Relaxed surfaces of Ga7Ti16C8Cl (P-6m2)

Miller indices refer to the conventional cell with roughly a = 3.0 Å, c = 52.2 Å. A slab's termination, or an adsorbate's site, needn't be the most stable one. Unless it was free, the lattice is the bulk crystal's, which may come from another functional.

A (0001) slab (16 C, 2 Cl, 14 Ga and 32 Ti atoms), relaxed in PBEsol:
64
Lattice="3.0569 0 0 0 5.2947 0 0 0 67.0435" pbc="T T F"
Cl 1.528 0.814 7.467
Ti 0 1.769 9.187
Ti 1.528 4.41 9.228
C 0 0.008 10.307
C 1.528 2.647 10.318
Ti 1.528 0.891 11.458
Ti 0 3.518 11.458
Ga 0 1.767 13.632
Ga 1.528 4.412 13.631
Ti 1.528 0.886 15.815
Ti 0 3.533 15.814
C 0 0.003 16.944
C 1.528 2.65 16.944
Ti 0 1.768 18.076
Ti 1.528 4.415 18.076
Ga 1.528 0.886 20.26
Ga 0 3.534 20.26
Ti 0 1.767 22.444
Ti 1.528 4.414 22.445
C 0 0.002 23.576
C 1.528 2.65 23.576
Ti 1.528 0.885 24.707
Ti 0 3.532 24.707
Ga 0 1.766 26.891
Ga 1.528 4.414 26.891
Ti 1.528 0.885 29.075
Ti 0 3.532 29.075
C 0 0.002 30.207
C 1.528 2.65 30.207
Ti 0 1.767 31.338
Ti 1.528 4.414 31.338
Ga 1.528 0.886 33.522
Ga 0 3.533 33.522
Ti 0 1.767 35.705
Ti 1.528 4.414 35.705
C 0 0.002 36.837
C 1.528 2.65 36.837
Ti 1.528 0.885 37.969
Ti 0 3.532 37.969
Ga 0 1.766 40.152
Ga 1.528 4.414 40.152
Ti 1.528 0.885 42.336
Ti 0 3.532 42.336
C 0 0.002 43.468
C 1.528 2.65 43.468
Ti 0 1.767 44.599
Ti 1.528 4.414 44.599
Ga 1.528 0.887 46.783
Ga 0 3.533 46.783
Ti 0 1.768 48.967
Ti 1.528 4.415 48.967
C 0 0.003 50.099
C 1.528 2.65 50.099
Ti 1.528 0.886 51.23
Ti 0 3.533 51.229
Ga 0 1.764 53.413
Ga 1.528 4.414 53.412
Ti 1.528 0.87 55.585
Ti 0 3.538 55.586
C 0 0 56.725
C 1.528 2.655 56.736
Ti 0 1.763 57.815
Ti 1.528 4.417 57.856
Cl 0 3.461 59.576

A (0001) slab (8 C, 1 Cl, 7 Ga and 16 Ti atoms), relaxed in PBEsol with the first 25 atoms held:
32
Lattice="3.0569 0 0 -1.5284 2.6473 0 0 0 65.1797" pbc="T T F"
Ga 0 1.765 13.634
Ti 1.528 0.882 15.803
C 0 0 16.938
Ti 0 1.765 18.068
Ga 1.528 0.882 20.255
Ti 0 1.765 22.44
C 0 0 23.571
Ti 1.528 0.882 24.702
Ga 0 1.765 26.888
Ti 1.528 0.882 29.073
C 0 0 30.205
Ti 0 1.765 31.336
Ga 1.528 0.882 33.522
Ti 0 1.765 35.708
C 0 0 36.839
Ti 1.528 0.882 37.97
Ga 0 1.765 40.155
Ti 1.528 0.882 42.341
C 0 0 43.472
Ti 0 1.765 44.604
Ga 1.528 0.882 46.789
Ti 0 1.765 48.976
C 0 0 50.106
Ti 1.528 0.882 51.24
Ga 0 1.765 53.41
Cl 1.528 0.882 7.521
Ti 0 1.765 9.206
C 0 0 10.344
Ti 1.528 0.882 11.465
Ti 1.528 0.882 55.59
C 0 0 56.742
Ti 0 1.765 57.846
